Relaxed point defects in AgCuCdGeSe4 (I-4)

Each is one defect in a periodic cell, named by the atoms that it adds and removes. Nearby atoms may have rearranged, and its site needn't be the most stable one. Unless it was free, the lattice is the bulk crystal's, which may come from another functional.

Ag in place of one Se atom (Ag7Cd6Cu6Ge6Se23, charge -3), loosely relaxed in r2SCAN+rVV10:
48
Lattice="2.9314 -8.7942 -5.6514 2.9314 8.7942 -5.6514 8.7942 -2.9314 5.6514" pbc="T T T"
Cd 5.661 -2.766 -8.524
Cd 5.925 2.939 -8.322
Se 4.36 -4.622 -7.056
Se 7.503 -1.47 -7.104
Se 5.059 1.352 -6.454
Ag 3.043 2.877 -5.81
Cu 5.803 -5.905 -5.638
Ag 14.559 -3.016 -5.617
Ag 8.824 -3.029 -5.305
Cu 6.514 -0.28 -5.348
Ag 7.466 2.142 -5.096
Se 10.673 -1.535 -4.413
Se 4.357 4.671 -4.356
Se 4.566 -7.414 -4.267
Se 12.795 -4.356 -4.286
Se 4.713 -1.531 -4.254
Se 7.042 -4.45 -4.218
Cd 8.889 0.165 -3.677
Ge 6.058 3.318 -3.23
Cd 2.967 0.128 -2.948
Ag 6.362 0.6 -2.935
Ge 5.899 -8.816 -2.815
Cd 8.761 -5.905 -2.736
Ge 5.853 -3.017 -2.637
Ge 11.899 -2.733 -2.539
Se 4.45 1.924 -1.604
Se 1.478 -1.579 -1.495
Se 10.267 1.558 -1.54
Se 10.288 -9.993 -1.433
Se 7.421 -1.684 -1.43
Se 7.088 -7.403 -1.284
Se 10.18 -4.218 -1.346
Se 7.283 4.353 -1.349
Se 4.532 -4.359 -1.065
Ag 5.86 0.099 -0.198
Cu 8.809 2.899 -0.205
Cu 8.766 -8.639 -0.123
Cu 2.944 -2.878 -0.073
Ag 11.713 -5.829 -0.026
Cu 8.642 -3.07 0.109
Se 7.357 -4.673 1.309
Se 4.264 -1.368 1.316
Se 9.988 -1.416 1.251
Se 7.517 1.501 1.333
Se 10.124 -7.35 1.429
Ge 8.785 0.027 2.745
Ge 8.789 -5.874 2.803
Cd 5.919 -2.949 2.789

Ag in place of one Se atom (Ag7Cd6Cu6Ge6Se23, charge -2, atomic moments summing to 0.7 μB), relaxed in r2SCAN+rVV10:
48
Lattice="2.9314 -8.7942 -5.6514 2.9314 8.7942 -5.6514 8.7942 -2.9314 5.6514" pbc="T T T"
Cd 5.723 -2.807 -8.568
Cd 5.913 2.935 -8.333
Se 4.37 -4.593 -7.068
Se 7.503 -1.465 -7.107
Se 4.974 1.307 -6.508
Ag 3.027 2.903 -5.799
Cu 5.749 -5.886 -5.623
Ag 14.544 -3 -5.63
Cu 6.426 -0.262 -5.411
Ag 8.769 -3.031 -5.328
Ag 7.475 2.139 -5.128
Se 10.656 -1.565 -4.446
Se 4.471 4.601 -4.356
Se 4.544 -7.416 -4.259
Se 12.823 -4.382 -4.296
Se 7.048 -4.492 -4.187
Se 4.72 -1.548 -4.203
Cd 8.961 0.211 -3.67
Ge 6.043 3.205 -3.094
Cd 2.941 0.118 -2.924
Ag 6.399 0.56 -2.95
Ge 5.895 -8.797 -2.809
Cd 8.797 -5.917 -2.689
Ge 5.891 -3.032 -2.648
Ge 11.901 -2.759 -2.586
Se 7.434 -1.665 -1.461
Se 1.449 -1.583 -1.489
Se 10.27 1.574 -1.548
Se 4.426 1.887 -1.537
Se 10.288 -9.981 -1.433
Se 7.081 -7.398 -1.261
Se 10.199 -4.173 -1.323
Se 7.29 4.367 -1.338
Se 4.514 -4.297 -1.111
Ag 5.887 0.084 -0.181
Cu 8.791 2.904 -0.214
Cu 8.769 -8.644 -0.12
Cu 2.939 -2.831 -0.07
Ag 11.727 -5.807 -0.032
Cu 8.647 -3.039 0.127
Se 7.344 -4.659 1.288
Se 10 -1.402 1.26
Se 4.256 -1.349 1.328
Se 7.524 1.502 1.341
Se 10.121 -7.338 1.415
Ge 8.787 -5.86 2.777
Cd 5.919 -2.931 2.778
Ge 8.792 0.036 2.753

Cu in place of one Se atom (Ag6Cd6Cu7Ge6Se23, charge +1), relaxed in r2SCAN+rVV10:
48
Lattice="2.9314 -8.7942 -5.6514 2.9314 8.7942 -5.6514 8.7942 -2.9314 5.6514" pbc="T T T"
Cd 5.89 -2.989 -8.628
Se 4.404 -4.564 -7.055
Se 7.501 -1.43 -7.131
Se 4.385 1.322 -7.069
Cu 5.734 -0.334 -6.139
Ag 3.099 -2.74 -5.678
Cu 5.857 -5.808 -5.624
Ag 2.897 2.914 -5.571
Ag 8.935 -2.961 -5.515
Ag 8.201 2.275 -4.911
Se 4.72 4.343 -4.401
Se 4.624 -7.349 -4.28
Se 12.966 -4.373 -4.329
Se 10.6 -1.409 -4.328
Se 7.171 -4.367 -4.249
Se 4.795 -1.278 -4.138
Cu 6.331 0.674 -3.937
Cd 8.848 0.129 -3.026
Ge 6.045 2.876 -3.013
Ge 11.745 -2.924 -2.853
Ge 5.908 -8.761 -2.829
Cd 3.058 -5.755 -2.794
Cd 8.756 -5.883 -2.668
Ge 5.992 -2.929 -2.743
Cd 2.872 0.15 -2.74
Se 4.472 1.827 -1.452
Se 7.307 4.21 -1.473
Se 10.251 -9.985 -1.4
Se 10.292 -4.107 -1.35
Se 1.468 -1.651 -1.381
Se 7.431 -1.562 -1.419
Se 10.331 1.674 -1.414
Se 7.088 -7.419 -1.18
Se 4.627 -4.224 -1.237
Cu 8.849 -8.594 -0.07
Cu 3.035 -2.906 -0.065
Ag 5.887 0.096 -0.124
Cu 8.76 2.922 -0.099
Cu 8.659 -2.985 0.058
Se 7.388 -4.624 1.272
Se 4.248 -1.349 1.342
Se 10.194 -7.196 1.364
Se 9.953 -1.441 1.382
Se 7.497 1.518 1.408
Ge 8.828 -5.83 2.789
Cd 5.908 -2.918 2.756
Ge 8.761 0.063 2.82
Ag 8.778 -2.887 5.608

Cu in place of one Se atom (Ag6Cd6Cu7Ge6Se23, charge -1), relaxed in r2SCAN+rVV10:
48
Lattice="2.9314 -8.7942 -5.6514 2.9314 8.7942 -5.6514 8.7942 -2.9314 5.6514" pbc="T T T"
Cd 5.871 -2.93 -8.466
Se 4.365 1.332 -7.083
Se 4.333 -4.56 -6.975
Se 7.55 -1.393 -7.022
Cu 5.621 -0.42 -6.24
Ag 9.024 -3.132 -5.558
Ag 3.161 -2.602 -5.604
Cu 5.789 -5.817 -5.54
Ag 2.943 2.91 -5.504
Ag 8.435 2.299 -5.001
Se 12.976 -4.429 -4.293
Se 7.1 -4.297 -4.266
Se 10.589 -1.471 -4.335
Se 4.574 4.511 -4.327
Se 4.557 -7.372 -4.219
Cu 6.492 0.771 -4.21
Se 4.819 -1.132 -4.096
Cd 8.783 0.238 -3.218
Ge 5.796 2.75 -3.12
Ge 11.757 -2.914 -2.891
Ge 5.918 -8.778 -2.829
Cd 8.778 -5.825 -2.798
Cd 3.033 -5.709 -2.762
Cd 8.779 5.791 -2.837
Ge 5.978 -2.846 -2.706
Cd 2.891 0.211 -2.658
Se 7.274 4.039 -1.552
Se 10.242 -10.019 -1.406
Se 10.299 -4.106 -1.388
Se 1.471 -1.639 -1.412
Se 7.468 -1.537 -1.405
Se 10.38 1.618 -1.429
Se 7.223 -7.423 -1.322
Se 4.398 1.813 -1.263
Se 4.638 -4.246 -1.209
Cu 3.013 -2.936 -0.102
Cu 8.825 2.885 -0.126
Cu 8.85 -8.635 -0.018
Cu 8.69 -2.958 0.037
Ag 5.88 0.031 -0.048
Ag 11.684 5.862 -0.024
Se 10.21 -7.167 1.341
Se 7.442 -4.579 1.286
Se 4.224 -1.417 1.352
Se 9.975 -1.435 1.412
Se 7.534 1.503 1.378
Ge 8.821 -5.847 2.803
Ge 8.757 0.058 2.838

Cu in place of one Se atom (Ag6Cd6Cu7Ge6Se23, charge -3), relaxed in r2SCAN+rVV10:
48
Lattice="2.9314 -8.7942 -5.6514 2.9314 8.7942 -5.6514 8.7942 -2.9314 5.6514" pbc="T T T"
Cd 5.652 -2.77 -8.544
Cd 5.933 2.935 -8.234
Se 7.583 -1.537 -7.123
Se 4.281 -4.564 -7.024
Se 4.955 1.493 -6.31
Cu 6.099 -0.502 -5.744
Cu 11.731 -0.029 -5.651
Cu 5.657 -5.884 -5.616
Ag 2.928 3.048 -5.631
Cu 5.892 5.84 -5.629
Ag 8.866 -3.184 -5.37
Ag 8.882 2.552 -5.389
Cu 6.636 1.612 -4.667
Se 12.774 -4.354 -4.309
Se 10.397 -1.461 -4.315
Se 4.499 -7.419 -4.192
Se 6.961 -4.436 -4.225
Se 4.652 -1.496 -4.18
Se 4.459 4.599 -4.179
Cd 8.612 0.4 -3.629
Ge 5.786 2.876 -2.968
Cd 8.877 -5.787 -2.911
Ge 5.909 -8.823 -2.837
Cd 2.961 0.114 -2.806
Ge 11.747 2.904 -2.823
Cd 8.751 5.814 -2.774
Ge 5.913 -2.914 -2.685
Ge 11.852 -2.647 -2.655
Se 7.467 -1.521 -1.581
Se 7.421 -7.533 -1.501
Se 10.258 1.578 -1.55
Se 10.315 -10.09 -1.372
Se 10.238 -4.168 -1.393
Se 1.516 -1.686 -1.434
Se 7.243 4.159 -1.41
Se 4.324 1.756 -1.276
Se 4.606 -4.237 -1.153
Ag 5.911 -0.013 -0.162
Cu 8.825 2.868 -0.176
Cu 8.727 -2.878 -0.064
Ag 11.689 5.693 0.045
Ag 11.656 -5.771 0.066
Se 4.259 -1.412 1.329
Se 10.038 -1.423 1.343
Se 7.562 1.423 1.306
Se 7.543 -4.437 1.373
Se 10.117 -7.389 1.455
Ge 8.769 -0.004 2.806

Cu in place of one Se atom (Ag6Cd6Cu7Ge6Se23, charge -2, atomic moments summing to 0.7 μB), loosely relaxed in r2SCAN+rVV10:
48
Lattice="2.9314 -8.7942 -5.6514 2.9314 8.7942 -5.6514 8.7942 -2.9314 5.6514" pbc="T T T"
Cd 5.683 -2.778 -8.539
Cd 5.964 2.963 -8.276
Se 7.574 -1.513 -7.097
Se 4.31 -4.575 -7.044
Se 4.943 1.497 -6.375
Cu 6.012 -0.513 -5.77
Cu 11.737 -0.037 -5.658
Cu 5.689 -5.901 -5.646
Ag 2.917 3.014 -5.605
Cu 5.901 5.823 -5.619
Ag 8.865 -3.169 -5.364
Ag 8.847 2.597 -5.385
Cu 6.589 1.612 -4.69
Se 12.785 -4.361 -4.304
Se 10.351 -1.412 -4.324
Se 4.52 -7.42 -4.226
Se 6.98 -4.45 -4.237
Se 4.628 -1.517 -4.176
Se 4.515 4.547 -4.175
Cd 8.59 0.434 -3.523
Cd 8.853 -5.809 -2.865
Ge 5.861 2.913 -2.932
Ge 5.898 -8.819 -2.842
Cd 2.947 0.1 -2.805
Ge 11.759 2.902 -2.819
Cd 8.769 5.843 -2.787
Ge 5.934 -2.915 -2.709
Ge 11.823 -2.645 -2.669
Se 7.478 -1.518 -1.588
Se 10.269 1.579 -1.526
Se 10.319 -10.081 -1.365
Se 7.365 -7.536 -1.444
Se 10.238 -4.171 -1.391
Se 1.518 -1.698 -1.412
Se 7.268 4.175 -1.394
Se 4.382 1.762 -1.339
Se 4.618 -4.222 -1.171
Ag 5.912 -0.022 -0.173
Cu 8.817 2.854 -0.153
Cu 8.725 -2.89 -0.068
Ag 11.664 -5.798 0.029
Ag 11.683 5.695 0.041
Se 4.256 -1.402 1.331
Se 7.535 1.421 1.324
Se 10.113 -7.384 1.447
Se 7.539 -4.442 1.386
Se 10.021 -1.441 1.354
Ge 8.766 0.002 2.803

Cu in place of one Ge atom (Ag6Cd6Cu7Ge5Se24, charge -3), relaxed in r2SCAN+rVV10:
48
Lattice="2.9314 -8.7942 -5.6514 2.9314 8.7942 -5.6514 8.7942 -2.9314 5.6514" pbc="T T T"
Ag 5.853 0.003 -11.266
Cd 6 -3.036 -8.61
Ge 8.804 -0.036 -8.466
Cd 5.845 2.928 -8.345
Se 4.396 -4.601 -7.037
Se 7.353 -1.285 -7.049
Se 4.348 1.231 -6.936
Ag 8.863 -2.954 -5.698
Ag 2.94 -2.929 -5.662
Cu 5.845 -5.92 -5.644
Cu 5.924 -0.008 -5.637
Ag 8.761 2.883 -5.624
Ag 2.934 3.041 -5.632
Cu 5.751 5.912 -5.649
Se 7.089 -4.356 -4.316
Se 4.604 -1.478 -4.272
Se 10.498 -1.49 -4.257
Se 7.092 1.495 -4.281
Se 4.683 4.322 -4.3
Se 4.572 -7.344 -4.187
Se 13.006 -4.404 -4.215
Cd 8.714 0.045 -2.963
Cd 8.807 -5.864 -2.941
Ge 5.85 -2.935 -2.826
Ge 11.758 -2.928 -2.815
Cd 3.007 0.101 -2.753
Cu 5.865 2.889 -2.802
Ge 11.696 2.94 -2.839
Cd 8.715 5.762 -2.704
Se 10.286 -10.056 -1.4
Se 7.337 -7.519 -1.422
Se 10.26 -4.196 -1.412
Se 7.307 -1.665 -1.397
Se 1.417 -1.621 -1.446
Se 4.417 1.702 -1.354
Se 10.241 1.684 -1.432
Se 7.282 4.124 -1.369
Se 4.409 -4.131 -1.32
Cu 8.805 -8.782 -0.011
Cu 8.788 -2.914 -0.016
Ag 5.806 0.017 -0.024
Cu 8.8 2.978 -0.009
Se 7.577 1.414 1.329
Se 10.071 -7.318 1.407
Se 7.531 -4.411 1.355
Se 4.186 -1.47 1.397
Se 10.061 -1.431 1.362
Ge 8.816 0.001 2.823

Cu in place of one Ge atom (Ag6Cd6Cu7Ge5Se24, charge -2, atomic moments summing to 0.8 μB), relaxed in r2SCAN+rVV10:
48
Lattice="2.9314 -8.7942 -5.6514 2.9314 8.7942 -5.6514 8.7942 -2.9314 5.6514" pbc="T T T"
Ag 5.855 0.003 -11.271
Cd 5.996 -3.038 -8.578
Ge 8.803 -0.026 -8.457
Cd 5.843 2.936 -8.349
Se 4.402 -4.614 -7.033
Se 7.363 -1.29 -7.03
Se 4.338 1.229 -6.954
Ag 8.875 -2.964 -5.688
Ag 2.943 -2.933 -5.668
Cu 5.763 5.895 -5.65
Cu 5.84 -5.933 -5.636
Cu 5.915 -0.009 -5.65
Ag 8.765 2.889 -5.641
Ag 2.923 3.028 -5.637
Se 7.093 -4.361 -4.317
Se 4.605 -1.482 -4.271
Se 10.489 -1.486 -4.251
Se 7.071 1.517 -4.307
Se 4.682 4.312 -4.312
Se 4.566 -7.349 -4.18
Se 13.012 -4.403 -4.215
Cd 8.708 0.065 -2.953
Cd 8.802 -5.867 -2.927
Ge 5.862 -2.929 -2.834
Ge 11.745 -2.937 -2.814
Cd 2.998 0.08 -2.754
Cu 5.859 2.896 -2.805
Cd 8.741 5.786 -2.725
Se 10.297 -10.048 -1.396
Se 7.338 -7.523 -1.405
Se 10.258 -4.198 -1.406
Se 1.417 -1.638 -1.425
Se 7.305 -1.649 -1.399
Se 4.41 1.702 -1.364
Se 10.241 1.691 -1.421
Se 7.302 4.14 -1.389
Se 4.426 -4.125 -1.336
Cu 8.81 -8.792 -0.006
Cu 8.786 -2.906 -0.022
Ag 5.794 0.01 -0.023
Cu 8.799 2.981 -0.007
Se 7.568 1.414 1.33
Se 10.068 -7.315 1.407
Se 7.536 -4.41 1.354
Se 4.175 -1.466 1.403
Se 10.061 -1.437 1.371
Ge 8.771 -5.853 2.809
Ge 8.816 0.001 2.818

Cd in place of one Se atom (Ag6Cd7Cu6Ge6Se23, charge -2), relaxed in r2SCAN+rVV10:
48
Lattice="2.9314 -8.7942 -5.6514 2.9314 8.7942 -5.6514 8.7942 -2.9314 5.6514" pbc="T T T"
Ge 8.796 -0.012 -8.48
Cd 5.699 -2.774 -8.427
Cd 5.921 3.014 -8.29
Se 4.271 -4.585 -7.012
Se 7.595 -1.489 -7.006
Se 4.86 1.471 -6.459
Cu 5.731 -0.649 -5.989
Cu 5.568 -5.936 -5.573
Cu 5.907 5.798 -5.568
Ag 9.099 2.703 -5.497
Ag 2.954 3.028 -5.501
Ag 8.802 -3.32 -5.39
Cd 6.842 1.451 -4.709
Se 10.429 -1.58 -4.496
Se 12.828 -4.409 -4.261
Se 4.414 -7.456 -4.178
Se 6.867 -4.438 -4.233
Se 4.555 -1.476 -4.146
Se 4.495 4.567 -4.094
Cd 9.115 0.497 -3.609
Cd 8.871 -5.736 -2.993
Ge 5.708 2.852 -2.832
Ge 5.897 -2.882 -2.695
Ge 11.818 -2.664 -2.731
Cd 2.905 0.151 -2.749
Cd 8.725 5.851 -2.737
Se 7.455 -7.527 -1.579
Se 7.469 -1.482 -1.641
Se 10.356 1.622 -1.464
Se 10.309 -10.065 -1.356
Se 10.201 -4.141 -1.437
Se 1.555 -1.7 -1.368
Se 7.278 4.102 -1.402
Se 4.6 -4.233 -1.155
Se 4.289 1.737 -1.176
Ag 5.91 -0.073 -0.152
Cu 8.715 -2.821 -0.116
Cu 8.831 2.842 -0.107
Cu 8.787 -8.757 -0.007
Ag 11.653 -5.734 -0.032
Ag 11.637 5.672 -0.012
Se 7.534 1.397 1.302
Se 10.101 -7.325 1.429
Se 7.59 -4.335 1.432
Se 4.225 -1.409 1.362
Se 10.016 -1.424 1.356
Ge 8.752 0.005 2.809
Ge 8.861 -5.827 2.85

Cd in place of one Se atom (Ag6Cd7Cu6Ge6Se23, charge -4), relaxed in r2SCAN+rVV10:
48
Lattice="2.9314 -8.7942 -5.6514 2.9314 8.7942 -5.6514 8.7942 -2.9314 5.6514" pbc="T T T"
Cd 5.535 -2.782 -8.358
Se 7.576 -1.483 -7.069
Se 4.188 -4.626 -6.926
Se 4.826 1.615 -6.585
Cu 5.606 -0.572 -6.41
Ag 2.968 -2.592 -5.699
Ag 2.958 8.566 -5.597
Ag 2.891 2.977 -5.47
Cu 5.936 5.673 -5.452
Cu 5.6 -5.838 -5.442
Ag 8.819 -3.266 -5.408
Ag 9.029 2.305 -5.131
Cd 6.633 1.235 -4.65
Se 10.484 -1.523 -4.535
Se 12.795 -4.428 -4.356
Se 4.638 -1.128 -4.357
Se 6.826 -4.252 -4.184
Se 4.447 -7.424 -4.105
Se 4.352 4.579 -4.019
Cd 8.816 0.165 -3.353
Cd 8.68 -5.734 -3.046
Ge 5.597 2.829 -2.861
Ge 5.928 -8.809 -2.819
Ge 11.764 -2.71 -2.762
Cd 2.924 0.119 -2.805
Cd 8.729 5.756 -2.783
Cd 3.171 -5.581 -2.522
Ge 5.589 -2.79 -2.492
Se 7.523 -1.481 -1.569
Se 7.465 -7.538 -1.492
Se 10.108 -4.192 -1.511
Se 10.365 1.551 -1.497
Se 10.323 -10.161 -1.367
Se 7.223 4.051 -1.441
Se 1.658 -1.763 -1.324
Se 4.205 1.744 -1.152
Se 4.694 -4.561 -0.649
Ag 5.904 -0.03 -0.21
Cu 8.801 2.771 -0.171
Cu 8.665 -2.939 -0.062
Cu 8.961 -8.732 0.022
Se 7.498 1.418 1.347
Se 10.265 -7.259 1.418
Se 7.586 -4.488 1.441
Se 9.962 -1.475 1.382
Se 4.267 -1.426 1.352
Ge 8.722 -0.016 2.823
Ge 8.93 -5.879 2.882

Cd in place of one Se atom (Ag6Cd7Cu6Ge6Se23, charge -1, atomic moments summing to 0.7 μB), relaxed in r2SCAN+rVV10:
48
Lattice="2.9314 -8.7942 -5.6514 2.9314 8.7942 -5.6514 8.7942 -2.9314 5.6514" pbc="T T T"
Cd 5.73 -2.871 -8.472
Cd 5.922 3.036 -8.299
Se 4.281 -4.573 -6.988
Se 7.576 -1.502 -7.049
Se 4.586 1.305 -6.77
Cu 5.685 -0.661 -6.068
Ag 2.929 -2.762 -5.638
Ag 2.946 2.994 -5.555
Cu 5.926 5.827 -5.602
Ag 2.924 8.676 -5.629
Cu 5.636 -5.855 -5.524
Ag 8.918 -3.178 -5.415
Ag 8.96 2.647 -5.449
Cd 6.702 1.336 -4.745
Se 12.885 -4.417 -4.303
Se 10.51 -1.491 -4.334
Se 6.986 -4.379 -4.236
Se 4.511 4.525 -4.194
Se 4.477 -7.407 -4.15
Se 4.613 -1.426 -4.128
Cd 9.012 0.53 -3.497
Cd 8.849 -5.793 -2.923
Ge 5.675 2.832 -2.863
Ge 5.894 -8.807 -2.824
Ge 11.769 -2.859 -2.77
Cd 8.735 5.831 -2.761
Ge 5.942 -2.876 -2.696
Cd 2.901 0.16 -2.729
Se 7.479 -1.459 -1.605
Se 7.438 -7.553 -1.489
Se 10.319 -10.087 -1.365
Se 10.202 -4.138 -1.376
Se 1.549 -1.683 -1.37
Se 10.347 1.667 -1.445
Se 7.244 4.099 -1.445
Se 4.61 -4.232 -1.165
Se 4.283 1.757 -1.172
Cu 8.685 -2.812 -0.059
Ag 5.899 -0.043 -0.132
Cu 8.776 2.862 -0.11
Cu 8.867 -8.775 0.018
Se 7.534 1.414 1.331
Se 10.13 -7.28 1.426
Se 7.555 -4.385 1.395
Se 4.235 -1.41 1.361
Se 10.021 -1.416 1.373
Ge 8.861 -5.809 2.843
Ge 8.762 0.011 2.827

Cd in place of one Ge atom (Ag6Cd7Cu6Ge5Se24, charge -2), loosely relaxed in r2SCAN+rVV10:
48
Lattice="2.9314 -8.7942 -5.6514 2.9314 8.7942 -5.6514 8.7942 -2.9314 5.6514" pbc="T T T"
Cd 5.969 -3.014 -8.531
Ge 8.798 -0.038 -8.466
Cd 5.811 2.934 -8.345
Se 4.384 -4.596 -7.028
Se 7.379 -1.312 -7.043
Se 4.339 1.215 -6.945
Cu 5.878 -0.076 -5.688
Ag 2.928 -8.772 -5.634
Cu 5.767 -5.913 -5.609
Ag 8.81 -2.904 -5.556
Se 7.237 1.362 -4.429
Se 4.534 4.434 -4.448
Se 7.066 -4.389 -4.301
Se 4.595 -1.501 -4.279
Se 4.539 -7.353 -4.155
Se 13.059 -4.373 -4.185
Se 10.545 -1.475 -4.237
Cd 8.81 -5.876 -2.931
Cd 8.769 -0.004 -2.909
Ge 11.682 2.942 -2.851
Ge 5.849 -2.937 -2.834
Ge 11.76 -2.944 -2.812
Cd 2.959 0.052 -2.816
Cd 5.893 2.908 -2.807
Cd 8.782 5.838 -2.757
Se 1.384 -1.61 -1.463
Se 10.307 -10.022 -1.395
Se 7.346 -7.536 -1.434
Se 10.264 -4.203 -1.419
Se 7.31 -1.683 -1.402
Se 10.225 1.707 -1.436
Se 4.4 -4.127 -1.348
Se 4.298 1.556 -1.232
Se 7.42 4.308 -1.217
Ag 5.876 -5.855 -0.058
Cu 2.858 -2.831 -0.065
Cu 8.81 -8.769 -0.018
Ag 11.713 -5.863 -0.008
Cu 8.794 -2.933 -0.031
Ag 5.876 -0.035 0.038
Ag 11.653 0.037 -0.046
Cu 8.873 2.983 0.059
Se 7.527 -4.404 1.344
Se 7.598 1.43 1.337
Se 10.056 -7.307 1.407
Se 4.172 -1.475 1.395
Se 10.036 -1.44 1.357
Ge 8.825 0.01 2.82

Cd in place of one Ge atom (Ag6Cd7Cu6Ge5Se24, charge -1, atomic moments summing to 0.8 μB), loosely relaxed in r2SCAN+rVV10:
48
Lattice="2.9314 -8.7942 -5.6514 2.9314 8.7942 -5.6514 8.7942 -2.9314 5.6514" pbc="T T T"
Cd 5.954 -3.005 -8.526
Ge 8.801 -0.032 -8.456
Cd 5.811 2.941 -8.348
Se 4.399 -4.604 -7.019
Se 7.388 -1.323 -7.031
Se 4.334 1.22 -6.949
Cu 5.885 -0.069 -5.7
Ag 2.93 -8.774 -5.647
Cu 5.767 -5.926 -5.591
Ag 8.823 -2.924 -5.56
Se 7.23 1.374 -4.436
Se 4.53 4.436 -4.439
Se 7.068 -4.386 -4.299
Se 4.599 -1.498 -4.284
Se 13.053 -4.361 -4.19
Se 10.541 -1.479 -4.242
Se 4.53 -7.363 -4.147
Cd 8.805 -5.879 -2.925
Cd 8.763 -0.007 -2.919
Ge 5.853 -2.929 -2.834
Ge 11.745 -2.945 -2.803
Cd 2.955 0.044 -2.823
Cd 5.892 2.906 -2.797
Cd 8.801 5.852 -2.774
Se 1.389 -1.619 -1.455
Se 10.314 -10.018 -1.391
Se 7.35 -7.537 -1.423
Se 10.257 -4.207 -1.411
Se 4.405 -4.12 -1.353
Se 7.308 -1.669 -1.398
Se 10.215 1.707 -1.438
Se 4.29 1.56 -1.234
Se 7.443 4.31 -1.228
Ag 5.872 -5.856 -0.072
Cu 2.852 -2.846 -0.059
Cu 8.816 -8.776 -0.016
Ag 11.718 -5.868 -0.015
Cu 8.791 -2.925 -0.031
Ag 5.859 -0.04 0.037
Ag 11.652 0.048 -0.049
Cu 8.877 2.978 0.059
Se 7.527 -4.407 1.338
Se 7.591 1.425 1.338
Se 10.055 -7.306 1.407
Se 4.165 -1.476 1.399
Se 10.041 -1.436 1.356
Ge 8.754 -5.85 2.796
Ge 8.831 0.01 2.824

Ge in place of one Se atom (Ag6Cd6Cu6Ge7Se23, charge -2), relaxed in r2SCAN+rVV10:
48
Lattice="2.9314 -8.7942 -5.6514 2.9314 8.7942 -5.6514 8.7942 -2.9314 5.6514" pbc="T T T"
Cd 5.595 -2.801 -8.29
Cd 5.875 2.867 -8.258
Se 7.451 -1.319 -7.048
Se 4.247 1.15 -7.036
Se 4.229 -4.608 -6.903
Se 7.214 3.803 -6.198
Cu 5.857 -0.111 -5.839
Ag 2.964 2.97 -5.663
Cu 5.849 -5.823 -5.631
Ag 8.808 -3.01 -5.509
Cu 5.835 5.634 -5.49
Ag 9.262 2.334 -5.175
Ge 6.794 1.711 -4.757
Se 10.466 -1.394 -4.362
Se 12.923 -4.327 -4.335
Se 4.665 -1.399 -4.276
Se 4.614 -7.33 -4.222
Se 6.974 -4.26 -4.235
Se 4.303 4.517 -4.053
Cd 8.726 0.417 -3.228
Cd 8.727 -5.76 -3.033
Ge 5.909 -8.834 -2.876
Ge 11.612 -2.886 -2.929
Cd 3.012 0.074 -2.872
Ge 5.77 2.981 -2.912
Ge 5.663 -2.908 -2.52
Se 7.473 -1.411 -1.676
Se 7.499 -7.618 -1.539
Se 10.196 -4.168 -1.477
Se 10.361 -10.159 -1.415
Se 1.673 -1.753 -1.374
Se 10.353 1.73 -1.429
Se 7.266 4.224 -1.426
Se 4.423 1.729 -1.337
Cu 8.764 -2.737 -0.167
Ag 5.938 -0.064 -0.093
Cu 8.78 2.934 -0.099
Cu 8.975 -8.808 -0.023
Ag 0.16 -0.109 -0.013
Ag 11.673 -5.665 0.069
Se 7.695 -4.388 1.315
Se 4.208 -1.485 1.278
Se 7.552 1.446 1.338
Se 10.052 -1.415 1.379
Se 10.178 -7.33 1.454
Ge 8.919 -5.818 2.844
Cd 5.874 -2.992 2.755
Ge 8.785 0.013 2.817

Ge in place of one Ag atom (Ag5Cd6Cu6Ge7Se24, charge +3), relaxed in r2SCAN+rVV10:
48
Lattice="2.9314 -8.7942 -5.6514 2.9314 8.7942 -5.6514 8.7942 -2.9314 5.6514" pbc="T T T"
Cd 5.776 2.997 -8.467
Cd 5.987 -2.994 -8.448
Ge 8.834 -0.105 -8.437
Se 4.359 -4.55 -7.026
Se 7.334 -1.242 -6.989
Se 4.406 1.256 -7.028
Cu 5.794 -5.877 -5.71
Ag 8.697 -2.995 -5.613
Cu 5.843 -0.004 -5.6
Cu 11.699 -0.029 -5.625
Ag 2.968 2.908 -5.623
Ge 2.94 8.782 -5.641
Se 4.541 -7.413 -4.353
Se 13.075 -4.323 -4.336
Se 4.586 -1.512 -4.273
Se 10.413 -1.513 -4.301
Se 7.121 1.505 -4.285
Se 4.657 4.356 -4.29
Se 7.017 -4.448 -4.248
Cd 8.799 -5.846 -2.858
Cd 3.036 0.099 -2.876
Ge 11.591 2.91 -2.858
Ge 5.825 -2.945 -2.817
Ge 11.708 -2.822 -2.817
Cd 8.73 -0.016 -2.826
Ge 5.894 2.924 -2.818
Cd 8.733 5.767 -2.824
Se 7.322 -7.552 -1.407
Se 4.347 -4.161 -1.381
Se 10.334 -4.186 -1.443
Se 7.284 -1.718 -1.377
Se 10.282 1.625 -1.365
Se 10.354 -10.122 -1.283
Se 1.379 -1.577 -1.336
Se 4.455 1.7 -1.35
Se 7.283 4.171 -1.309
Cu 8.814 -2.967 -0.071
Ag 5.856 -5.845 -0.026
Ag 11.698 -5.836 0.015
Cu 2.91 -2.846 0.009
Ag 5.938 0.036 -0.013
Cu 8.848 2.929 0.002
Se 7.529 -4.391 1.344
Se 10.053 -1.484 1.344
Se 9.998 -7.247 1.362
Se 4.254 -1.423 1.37
Se 7.6 1.446 1.406
Ge 8.917 0.011 2.785
